Relaxed structures from a DFT study of the asymmetric 56.4° tilt grain boundary about [111], (-5 9 -4)/(-18 7 11) in fcc Rh

They can include metastable forms and reference structures, such as a clean host or a free molecule. Learned potentials proposed many of the starting structures, and made any amorphous part.

A form of the boundary (Rh359), relaxed in r2SCAN:
359
Lattice="6.5829 0 -0.0034 -2.1943 24.311 0.0014 2.2575 -2.981 31.3137" pbc="T T T"
Rh 3.291 0 0
Rh -1.097 12.156 0
Rh 3.27 2.7 0.097
Rh 3.263 5.393 0.223
Rh -1.082 14.846 0.242
Rh 3.27 8.077 0.405
Rh -1.07 17.541 0.454
Rh 3.285 10.765 0.635
Rh -1.067 20.232 0.608
Rh -1.082 22.923 0.737
Rh 1.088 1.305 0.824
Rh 1.075 3.994 0.936
Rh 3.3 13.452 0.881
Rh 1.074 6.679 1.112
Rh 3.314 16.14 1.114
Rh 1.087 9.366 1.325
Rh 3.32 18.827 1.306
Rh 3.315 21.516 1.458
Rh 5.49 -0.114 1.551
Rh 5.466 2.576 1.643
Rh 1.102 12.052 1.567
Rh 5.456 5.276 1.773
Rh 1.115 14.74 1.809
Rh 5.462 7.975 1.953
Rh 1.124 17.429 2.026
Rh 5.477 10.662 2.186
Rh 1.126 20.111 2.184
Rh 3.281 1.179 2.348
Rh 1.113 22.792 2.272
Rh 5.49 13.35 2.434
Rh 3.265 3.89 2.457
Rh 3.266 6.589 2.621
Rh -1.081 16.043 2.668
Rh 3.278 9.272 2.839
Rh -1.076 18.736 2.869
Rh -1.081 21.415 3.014
Rh 1.095 -0.209 3.103
Rh 3.292 11.955 3.083
Rh 1.082 2.487 3.195
Rh 1.075 5.184 3.339
Rh 3.303 14.646 3.328
Rh 1.088 7.874 3.536
Rh 3.312 17.337 3.552
Rh 3.317 20.018 3.733
Rh 1.101 10.555 3.771
Rh 5.493 1.081 3.908
Rh 3.306 22.706 3.86
Rh 5.477 3.784 3.984
Rh 1.111 13.241 4.018
Rh 5.479 6.49 4.127
Rh 1.121 15.936 4.255
Rh 5.49 9.167 4.351
Rh 1.126 18.63 4.461
Rh 3.301 -0.32 4.595
Rh 5.501 11.847 4.599
Rh 1.123 21.308 4.557
Rh 3.279 2.405 4.671
Rh 3.268 5.103 4.828
Rh 5.511 14.542 4.848
Rh 3.278 7.78 5.046
Rh -1.068 17.241 5.085
Rh 3.288 10.455 5.288
Rh -1.064 19.931 5.289
Rh -1.098 22.612 5.411
Rh 1.088 1.019 5.483
Rh 3.299 13.137 5.539
Rh 1.119 3.699 5.58
Rh 1.114 6.375 5.774
Rh 3.305 15.831 5.79
Rh 1.12 9.046 6.01
Rh 3.301 18.525 6.018
Rh 5.482 2.264 6.229
Rh 3.309 21.214 6.178
Rh 5.453 5.015 6.289
Rh 1.127 11.723 6.255
Rh 5.559 -0.393 6.372
Rh 5.47 7.676 6.511
Rh 1.132 14.416 6.5
Rh 1.129 17.125 6.737
Rh 3.355 0.924 6.802
Rh 5.482 10.332 6.758
Rh 1.091 22.54 6.869
Rh 3.363 3.62 6.961
Rh 5.491 13.018 7.009
Rh 1.114 19.835 6.956
Rh 3.352 6.273 7.192
Rh 5.496 15.718 7.262
Rh 3.352 8.933 7.436
Rh -1.09 18.436 7.512
Rh 1.31 -0.393 7.679
Rh 3.361 11.6 7.686
Rh -1.093 21.185 7.754
Rh 3.363 14.283 7.94
Rh 6.638 3.557 7.996
Rh 0.057 6.181 8.24
Rh 3.358 16.987 8.198
Rh 2.064 2.112 8.547
Rh 0.061 8.825 8.496
Rh 3.342 19.667 8.465
Rh 2.836 22.21 8.594
Rh 0.069 11.5 8.75
Rh 2.168 4.781 8.902
Rh 4.538 0.698 8.959
Rh 0.078 14.179 9.006
Rh 2.181 7.424 9.174
Rh 0.077 16.879 9.271
Rh 4.398 3.351 9.356
Rh 2.19 10.078 9.429
Rh 0.051 19.587 9.561
Rh 6.633 -0.612 9.708
Rh 4.407 6.016 9.659
Rh 2.203 12.75 9.686
Rh 4.412 8.672 9.923
Rh 0.058 22.23 9.92
Rh 6.567 1.964 10.008
Rh 2.216 15.437 9.951
Rh 4.422 11.336 10.182
Rh 2.222 18.119 10.245
Rh 6.561 4.606 10.359
Rh 4.432 14.011 10.446
Rh 2.248 0.514 10.524
Rh 6.572 7.264 10.637
Rh 2.244 20.757 10.606
Rh 4.439 16.697 10.733
Rh 0.001 9.917 10.893
Rh 4.399 -0.923 11.026
Rh 2.191 3.168 10.964
Rh 4.448 19.371 11.076
Rh 0.014 12.582 11.15
Rh 2.19 5.829 11.303
Rh 0.028 15.259 11.413
Rh 4.385 1.741 11.472
Rh 2.203 8.484 11.58
Rh 4.444 21.98 11.603
Rh 0.037 17.929 11.711
Rh 4.375 4.408 11.842
Rh 2.218 11.146 11.839
Rh 6.598 0.342 12.098
Rh 4.386 7.065 12.142
Rh 2.234 13.819 12.1
Rh 0.049 20.574 12.096
Rh 4.4 9.724 12.41
Rh 2.248 16.492 12.389
Rh 6.572 2.994 12.478
Rh 2.223 -1.108 12.581
Rh 4.416 12.39 12.67
Rh 2.253 19.145 12.734
Rh 6.57 5.649 12.806
Rh 4.433 15.061 12.947
Rh 2.191 1.555 13.034
Rh 6.581 8.3 13.088
Rh 2.238 21.792 13.131
Rh 0.015 10.96 13.348
Rh 4.445 17.726 13.273
Rh 2.181 4.22 13.412
Rh 4.401 0.138 13.571
Rh 0.031 13.626 13.61
Rh 2.185 6.872 13.732
Rh 4.444 20.37 13.676
Rh 0.046 16.29 13.9
Rh 4.378 2.791 13.963
Rh 2.201 9.529 14.005
Rh 6.607 -1.293 14.135
Rh 0.049 18.944 14.238
Rh 4.378 5.447 14.307
Rh 2.218 12.193 14.264
Rh 2.234 14.859 14.539
Rh 6.579 1.367 14.566
Rh 4.393 8.104 14.597
Rh 0.041 21.59 14.677
Rh 6.572 4.012 14.932
Rh 4.41 10.766 14.859
Rh 2.245 17.513 14.862
Rh 2.207 -0.066 15.113
Rh 4.427 13.43 15.123
Rh 2.241 20.163 15.234
Rh 6.581 6.671 15.256
Rh 4.443 16.09 15.42
Rh 2.186 2.591 15.521
Rh 6.598 9.333 15.528
Rh 4.412 -1.49 15.657
Rh 0.032 11.997 15.786
Rh 4.444 18.74 15.794
Rh 2.186 5.24 15.895
Rh 4.389 1.168 16.081
Rh 0.049 14.659 16.059
Rh 2.203 7.901 16.192
Rh 4.423 21.396 16.202
Rh 0.058 17.318 16.383
Rh 4.385 3.818 16.453
Rh 2.219 10.565 16.456
Rh 6.589 -0.26 16.638
Rh 2.237 13.226 16.718
Rh 0.05 19.963 16.749
Rh 4.396 6.472 16.776
Rh 2.252 15.883 17.008
Rh 6.581 2.386 17.077
Rh 4.412 9.137 17.051
Rh 0.023 22.623 17.18
Rh 4.428 11.801 17.31
Rh 6.584 5.04 17.415
Rh 2.252 18.539 17.352
Rh 2.186 0.961 17.639
Rh 4.445 14.458 17.583
Rh 6.598 7.704 17.705
Rh 2.229 21.192 17.744
Rh 4.449 17.11 17.903
Rh 2.185 3.605 18.042
Rh 6.615 10.37 17.967
Rh 4.392 -0.461 18.184
Rh 0.049 13.03 18.227
Rh 4.439 19.775 18.28
Rh 2.197 6.269 18.368
Rh 0.06 15.681 18.509
Rh 4.377 2.185 18.581
Rh 2.214 8.94 18.645
Rh 4.407 22.438 18.734
Rh 0.058 18.336 18.837
Rh 4.382 4.839 18.925
Rh 2.229 11.606 18.905
Rh 6.58 0.756 19.219
Rh 4.396 7.512 19.215
Rh 2.244 14.265 19.173
Rh 0.032 20.989 19.217
Rh 4.412 10.184 19.476
Rh 2.255 16.922 19.473
Rh 6.593 3.401 19.604
Rh 2.186 -0.649 19.712
Rh 4.427 12.846 19.735
Rh 2.245 19.589 19.843
Rh 6.602 6.071 19.902
Rh 4.44 15.501 20.012
Rh 2.182 1.959 20.239
Rh 6.615 8.749 20.165
Rh 2.231 22.254 20.289
Rh 6.629 11.413 20.422
Rh 4.439 18.162 20.351
Rh 2.19 4.633 20.582
Rh 4.386 0.574 20.709
Rh 0.058 14.066 20.678
Rh 4.382 20.817 20.791
Rh 2.197 7.319 20.869
Rh 0.069 16.724 20.956
Rh 4.408 3.212 21.07
Rh 2.208 9.994 21.133
Rh 0.062 19.366 21.307
Rh 6.572 -0.9 21.395
Rh 4.414 5.893 21.363
Rh 2.218 12.658 21.392
Rh 4.427 8.58 21.629
Rh -0.003 21.942 21.607
Rh 2.223 15.314 21.655
Rh 6.578 1.743 21.754
Rh 4.44 11.252 21.886
Rh 6.553 4.451 22.044
Rh 2.232 17.98 21.958
Rh 4.449 13.907 22.141
Rh 6.552 7.151 22.309
Rh 4.462 16.55 22.413
Rh 2.092 20.632 22.356
Rh 6.561 9.83 22.565
Rh 3.794 -0.879 22.721
Rh 3.287 1.663 22.85
Rh 6.569 12.506 22.818
Rh 4.566 19.218 22.768
Rh 3.272 4.343 23.117
Rh 6.573 15.149 23.075
Rh -0.008 17.773 23.319
Rh 3.267 7.048 23.375
Rh 7.722 0.145 23.561
Rh 3.269 9.73 23.629
Rh 5.32 21.723 23.636
Rh 7.72 2.895 23.802
Rh 3.278 12.397 23.878
Rh 1.134 5.613 24.052
Rh 3.278 15.057 24.123
Rh 1.139 8.312 24.306
Rh 5.539 -1.21 24.446
Rh 5.516 1.496 24.358
Rh 3.267 17.71 24.354
Rh 3.275 20.407 24.513
Rh 5.501 4.205 24.578
Rh 1.148 10.998 24.557
Rh 5.497 6.915 24.815
Rh 1.16 13.654 24.804
Rh 1.071 21.724 24.943
Rh 1.177 16.316 25.026
Rh 3.32 0.116 25.137
Rh 5.503 9.607 25.06
Rh 1.148 19.066 25.085
Rh 3.328 2.805 25.297
Rh 5.51 12.284 25.305
Rh 3.324 5.499 25.525
Rh 5.516 14.955 25.541
Rh 5.511 17.631 25.735
Rh 3.331 8.193 25.776
Rh 5.542 20.312 25.832
Rh 7.728 -1.282 25.904
Rh 7.694 1.399 26.026
Rh 3.342 10.876 26.027
Rh 7.697 4.089 26.23
Rh 3.352 13.551 26.269
Rh 1.119 6.788 26.467
Rh 3.362 16.227 26.487
Rh 3.351 18.925 26.644
Rh 1.128 9.483 26.715
Rh 3.329 21.65 26.72
Rh 5.507 0.022 26.758
Rh 5.504 2.7 26.854
Rh 1.14 12.163 26.964
Rh 5.508 5.394 27.06
Rh 1.151 14.84 27.188
Rh 5.518 8.09 27.297
Rh 1.153 17.546 27.33
Rh 1.136 20.25 27.407
Rh 3.324 -1.376 27.455
Rh 5.529 10.775 27.544
Rh 3.313 1.312 27.582
Rh 3.318 3.993 27.762
Rh 5.542 13.456 27.779
Rh 3.326 6.684 27.986
Rh 5.555 16.146 27.976
Rh 5.547 18.843 28.119
Rh 3.338 9.375 28.231
Rh 5.534 21.539 28.211
Rh 7.71 -0.085 28.301
Rh 7.706 2.594 28.446
Rh 3.352 12.058 28.476
Rh 7.71 5.287 28.646
Rh 3.364 14.741 28.694
Rh 1.14 7.98 28.881
Rh 3.365 17.44 28.858
Rh 5.517 -1.462 29.043
Rh 3.349 20.151 28.966
Rh 5.504 1.219 29.131
Rh 1.153 10.668 29.129
Rh 5.506 3.901 29.289
Rh 1.167 13.355 29.362
Rh 5.514 6.59 29.505
Rh 1.174 16.054 29.542
Rh 5.528 9.278 29.748
Rh 1.164 18.754 29.672
Rh 1.14 21.444 29.764
Rh 3.315 -0.186 29.857
Rh 3.31 2.503 30.009
Rh 5.543 11.964 29.99
Rh 3.316 5.191 30.201
Rh 5.556 14.651 30.202
Rh 3.33 7.879 30.434
Rh 5.555 17.336 30.379
Rh 5.542 20.026 30.49
Rh 7.712 -1.593 30.578
Rh 7.697 1.098 30.707
Rh 3.345 10.566 30.68
Rh 7.7 3.79 30.861
Rh 3.36 13.253 30.91
Rh 7.712 6.484 31.073
Rh 3.367 15.938 31.092
Rh 3.36 18.63 31.218

A form of the boundary (Rh357), relaxed in r2SCAN:
357
Lattice="6.5829 0 -0.0018 -2.1943 24.311 -0.0006 2.2033 -2.8078 31.174" pbc="T T T"
Rh 3.291 0 0
Rh -1.097 12.156 0
Rh 3.269 2.678 0.097
Rh 3.259 5.366 0.222
Rh -1.082 14.851 0.24
Rh 3.269 8.066 0.405
Rh -1.068 17.556 0.445
Rh 3.284 10.761 0.634
Rh -1.067 20.25 0.612
Rh -1.082 22.929 0.735
Rh 1.09 1.291 0.838
Rh 1.071 3.979 0.949
Rh 3.298 13.452 0.876
Rh 1.072 6.674 1.103
Rh 3.313 16.146 1.107
Rh 1.086 9.361 1.323
Rh 3.32 18.844 1.302
Rh 3.315 21.526 1.447
Rh 5.491 -0.115 1.558
Rh 1.101 12.051 1.563
Rh 5.465 2.562 1.65
Rh 5.453 5.262 1.774
Rh 1.114 14.745 1.801
Rh 5.462 7.97 1.944
Rh 1.124 17.443 2.016
Rh 5.475 10.659 2.179
Rh 1.127 20.134 2.194
Rh 1.117 22.803 2.301
Rh 3.287 1.163 2.388
Rh 5.49 13.352 2.421
Rh 3.265 3.86 2.47
Rh 3.263 6.578 2.609
Rh -1.081 16.051 2.652
Rh 3.277 9.262 2.832
Rh -1.074 18.749 2.856
Rh -1.076 21.432 3.025
Rh 1.106 -0.21 3.141
Rh 3.291 11.951 3.072
Rh 1.079 2.469 3.205
Rh 1.074 5.171 3.332
Rh 3.303 14.649 3.309
Rh 1.082 7.862 3.526
Rh 3.313 17.349 3.532
Rh 3.316 20.04 3.727
Rh 1.097 10.548 3.759
Rh 5.485 1.067 3.938
Rh 3.312 22.709 3.868
Rh 5.466 3.763 3.991
Rh 1.11 13.242 4
Rh 5.469 6.483 4.121
Rh 1.12 15.942 4.234
Rh 5.486 9.158 4.341
Rh 1.128 18.644 4.448
Rh 5.499 11.843 4.582
Rh 1.127 21.331 4.624
Rh 3.309 -0.316 4.693
Rh 3.274 2.368 4.713
Rh 3.26 5.099 4.8
Rh 5.51 14.542 4.822
Rh 3.27 7.768 5.037
Rh -1.065 17.25 5.055
Rh 3.284 10.446 5.272
Rh -1.065 19.948 5.27
Rh 1.094 0.985 5.526
Rh 3.297 13.138 5.512
Rh -1.063 22.627 5.451
Rh 1.073 3.693 5.558
Rh 1.105 6.359 5.77
Rh 3.306 15.839 5.753
Rh 1.114 9.034 5.991
Rh 3.312 18.538 5.989
Rh 1.126 11.719 6.228
Rh 3.311 21.225 6.194
Rh 5.514 -0.413 6.273
Rh 5.506 2.264 6.31
Rh 5.477 4.992 6.261
Rh 5.461 7.654 6.503
Rh 1.136 14.418 6.466
Rh 5.474 10.329 6.736
Rh 1.137 17.127 6.702
Rh 3.324 3.627 6.949
Rh 1.13 19.842 6.93
Rh 3.279 0.898 7.027
Rh 5.487 13.022 6.976
Rh 1.128 22.533 7.115
Rh 3.33 6.255 7.18
Rh 5.497 15.73 7.22
Rh 3.345 8.919 7.413
Rh -1.083 18.445 7.47
Rh 3.361 11.607 7.652
Rh -1.082 21.164 7.709
Rh 1.152 2.335 7.813
Rh 1.139 -0.418 7.936
Rh 3.37 14.302 7.897
Rh 3.368 17.002 8.148
Rh 0.053 6.157 8.239
Rh 3.353 19.718 8.402
Rh 5.44 3.735 8.457
Rh 0.057 8.83 8.469
Rh 5.289 0.6 8.647
Rh 0.07 11.506 8.706
Rh 3.335 22.391 8.655
Rh 2.116 4.708 8.888
Rh 0.083 14.206 8.951
Rh 3.429 2.35 9.135
Rh 2.161 7.414 9.142
Rh 0.085 16.913 9.212
Rh 2.184 10.093 9.387
Rh 0.063 19.631 9.492
Rh 4.378 5.958 9.626
Rh 2.197 12.775 9.627
Rh 0.031 22.33 9.79
Rh 4.404 8.676 9.878
Rh 2.207 15.478 9.885
Rh 6.575 2.123 10.079
Rh 4.415 11.356 10.127
Rh 2.213 18.189 10.162
Rh 2.05 0.553 10.305
Rh 6.59 4.691 10.438
Rh 4.428 14.054 10.377
Rh 2.209 20.884 10.464
Rh 6.558 7.301 10.614
Rh 4.435 16.76 10.652
Rh 4.416 -0.741 10.775
Rh -0.009 9.96 10.85
Rh 4.428 19.466 10.966
Rh 2.133 3.264 11.053
Rh 0.003 12.632 11.085
Rh 2.2 5.884 11.284
Rh 0.017 15.318 11.34
Rh 4.42 22.138 11.325
Rh 4.363 1.833 11.471
Rh 2.191 8.526 11.537
Rh 0.026 18.015 11.626
Rh 4.349 4.463 11.848
Rh 2.204 11.199 11.781
Rh 6.55 0.402 11.947
Rh 2.22 13.881 12.027
Rh 0.023 20.693 11.954
Rh 4.373 7.116 12.106
Rh 2.234 16.568 12.295
Rh 2.208 -0.992 12.414
Rh 4.384 9.78 12.355
Rh 6.516 3.048 12.492
Rh 4.399 12.452 12.596
Rh 2.232 19.263 12.609
Rh 6.55 5.719 12.813
Rh 4.414 15.136 12.848
Rh 2.148 1.601 13.013
Rh 6.566 8.363 13.049
Rh 2.225 21.918 12.975
Rh 4.427 17.827 13.155
Rh -0.003 11.025 13.284
Rh 2.148 4.273 13.435
Rh 4.359 0.196 13.494
Rh 0.014 13.698 13.521
Rh 4.426 20.499 13.515
Rh 2.173 6.941 13.71
Rh 0.027 16.38 13.79
Rh 6.584 -1.199 14.016
Rh 4.338 2.847 13.966
Rh 2.184 9.602 13.95
Rh 0.037 19.065 14.129
Rh 2.198 12.272 14.189
Rh 4.357 5.516 14.299
Rh 2.214 14.951 14.448
Rh 6.538 1.414 14.538
Rh 4.374 8.181 14.55
Rh 0.02 21.711 14.541
Rh 2.229 17.627 14.732
Rh 4.389 10.847 14.79
Rh 6.541 4.081 14.941
Rh 4.406 13.517 15.03
Rh 2.167 0.002 15.079
Rh 2.229 20.289 15.101
Rh 6.563 6.75 15.226
Rh 4.422 16.192 15.297
Rh 2.15 2.635 15.537
Rh 6.576 9.417 15.471
Rh 4.389 -1.405 15.587
Rh 4.433 18.867 15.637
Rh 0.008 12.085 15.703
Rh 2.161 5.31 15.878
Rh 0.021 14.751 15.948
Rh 4.354 1.212 16.074
Rh 2.177 7.984 16.144
Rh 4.416 21.5 16.096
Rh 0.043 17.421 16.233
Rh 4.355 3.874 16.442
Rh 2.195 10.655 16.385
Rh 6.563 -0.21 16.633
Rh 2.209 13.321 16.625
Rh 0.045 20.088 16.637
Rh 4.37 6.551 16.727
Rh 2.226 15.986 16.876
Rh 6.546 2.436 17.045
Rh 4.385 9.23 16.986
Rh 4.399 11.9 17.224
Rh 2.245 18.655 17.209
Rh -0.001 22.701 17.159
Rh 6.556 5.122 17.385
Rh 4.41 14.56 17.464
Rh 2.158 1.003 17.659
Rh 6.57 7.803 17.653
Rh 4.436 17.229 17.74
Rh 2.224 21.305 17.681
Rh 6.587 10.477 17.891
Rh 2.156 3.674 18.019
Rh 0.017 13.139 18.126
Rh 4.358 -0.417 18.199
Rh 4.435 19.901 18.162
Rh 2.17 6.366 18.327
Rh 0.034 15.783 18.362
Rh 4.351 2.239 18.565
Rh 2.185 9.049 18.578
Rh 0.067 18.454 18.682
Rh 2.2 11.722 18.819
Rh 4.376 22.494 18.76
Rh 4.349 4.933 18.88
Rh 4.363 7.621 19.148
Rh 2.211 14.385 19.068
Rh 6.561 0.809 19.22
Rh 0.033 21.1 19.227
Rh 2.234 17.039 19.327
Rh 4.38 10.303 19.393
Rh 6.557 3.487 19.548
Rh 4.392 12.976 19.637
Rh 2.22 19.668 19.704
Rh 2.164 -0.636 19.85
Rh 6.566 6.183 19.835
Rh 4.383 15.618 19.89
Rh 6.58 8.869 20.09
Rh 4.451 18.238 20.121
Rh 2.155 2.035 20.208
Rh 6.592 11.542 20.325
Rh 2.167 22.243 20.4
Rh 2.149 4.741 20.522
Rh 0.026 14.201 20.56
Rh 4.375 0.618 20.71
Rh -0.006 16.811 20.737
Rh 2.156 7.447 20.797
Rh 4.534 20.949 20.869
Rh 4.37 3.312 21.013
Rh 2.168 10.146 21.047
Rh 0.009 19.379 21.095
Rh 4.376 6.024 21.289
Rh 2.179 12.825 21.296
Rh 6.553 -0.829 21.384
Rh 4.387 8.727 21.547
Rh 2.205 15.544 21.548
Rh 6.521 1.871 21.683
Rh 4.4 11.409 21.787
Rh 6.499 4.588 21.963
Rh 4.422 14.087 22.032
Rh 3.155 19.152 22.039
Rh 6.5 7.296 22.223
Rh 4.467 16.794 22.286
Rh 3.249 -0.89 22.519
Rh 6.514 9.995 22.468
Rh 1.295 20.902 22.528
Rh 6.526 12.671 22.705
Rh 1.143 17.767 22.717
Rh 3.23 1.784 22.772
Rh 6.531 15.345 22.935
Rh 3.215 4.5 23.026
Rh 5.445 21.92 23.238
Rh 3.214 7.2 23.278
Rh 5.431 19.167 23.361
Rh 7.665 0.337 23.466
Rh 3.222 9.895 23.523
Rh 7.667 3.057 23.704
Rh 3.238 12.583 23.762
Rh 1.086 5.772 23.954
Rh 3.253 15.247 23.994
Rh 5.455 -1.032 24.059
Rh 3.304 20.603 24.147
Rh 5.453 1.659 24.245
Rh 1.096 8.48 24.198
Rh 3.26 17.875 24.226
Rh 1.109 11.172 24.439
Rh 5.446 4.375 24.472
Rh 5.448 7.084 24.708
Rh 1.122 13.848 24.671
Rh 5.457 9.782 24.946
Rh 1.107 16.509 24.913
Rh 1.078 19.238 24.864
Rh 1.07 21.914 24.901
Rh 3.273 0.277 24.981
Rh 3.272 2.964 25.185
Rh 5.469 12.467 25.184
Rh 3.277 5.663 25.422
Rh 5.478 15.143 25.404
Rh 5.51 17.809 25.617
Rh 5.489 20.517 25.648
Rh 7.647 -1.125 25.723
Rh 3.286 8.364 25.662
Rh 7.648 1.553 25.904
Rh 3.3 11.055 25.903
Rh 7.649 4.252 26.119
Rh 3.314 13.733 26.137
Rh 1.074 6.96 26.353
Rh 3.324 16.402 26.374
Rh 3.31 19.134 26.461
Rh 3.275 21.817 26.481
Rh 5.456 0.17 26.551
Rh 1.084 9.659 26.592
Rh 5.455 2.858 26.727
Rh 1.098 12.344 26.833
Rh 5.464 5.56 26.941
Rh 1.115 15.019 27.054
Rh 5.473 8.26 27.174
Rh 1.118 17.739 27.184
Rh 1.098 20.434 27.237
Rh 3.272 -1.207 27.306
Rh 3.267 1.462 27.447
Rh 5.486 10.953 27.415
Rh 3.271 4.153 27.642
Rh 5.501 13.64 27.648
Rh 5.51 16.33 27.842
Rh 3.28 6.853 27.866
Rh 5.505 19.033 27.969
Rh 5.477 21.712 28.033
Rh 7.659 0.07 28.15
Rh 3.293 9.55 28.103
Rh 7.658 2.753 28.318
Rh 3.307 12.24 28.342
Rh 7.665 5.451 28.522
Rh 3.32 14.924 28.565
Rh 3.319 17.642 28.704
Rh 1.094 8.15 28.754
Rh 3.297 20.339 28.786
Rh 5.466 -1.302 28.873
Rh 5.457 1.367 28.981
Rh 1.108 10.843 28.995
Rh 5.459 4.059 29.158
Rh 1.121 13.531 29.23
Rh 5.47 6.757 29.374
Rh 1.13 16.24 29.401
Rh 1.118 18.94 29.524
Rh 5.482 9.451 29.612
Rh 1.093 21.617 29.616
Rh 3.268 -0.025 29.727
Rh 3.264 2.658 29.872
Rh 5.497 12.14 29.851
Rh 3.27 5.355 30.067
Rh 5.512 14.827 30.071
Rh 5.512 17.522 30.225
Rh 3.285 8.05 30.298
Rh 5.493 20.21 30.336
Rh 7.666 -1.427 30.44
Rh 3.299 10.741 30.54
Rh 7.651 1.252 30.562
Rh 7.652 3.946 30.729
Rh 3.314 13.436 30.769
Rh 7.666 6.651 30.935
Rh 3.324 16.136 30.953
Rh 3.314 18.824 31.077
